Relaxed surfaces of VC (Fm-3m)

Miller indices refer to the conventional cell with roughly a = 4.1 Å. A slab's termination, or an adsorbate's site, needn't be the most stable one. Unless it was free, the lattice is the bulk crystal's, which may come from another functional.

A (100) slab (8 C and 8 V atoms), relaxed in PBEsol:
16
Lattice="2.9111 0 0 0 2.9111 0 0 0 28.969" pbc="T T F"
C 1.456 1.456 7.232
V 0 0 7.406
C 0 0 9.322
V 1.456 1.456 9.378
V 0 0 11.388
C 1.456 1.456 11.405
C 0 0 13.449
V 1.456 1.456 13.46
V 0 0 15.509
C 1.456 1.456 15.52
C 0 0 17.564
V 1.456 1.456 17.581
V 0 0 19.591
C 1.456 1.456 19.647
V 1.456 1.456 21.563
C 0 0 21.737
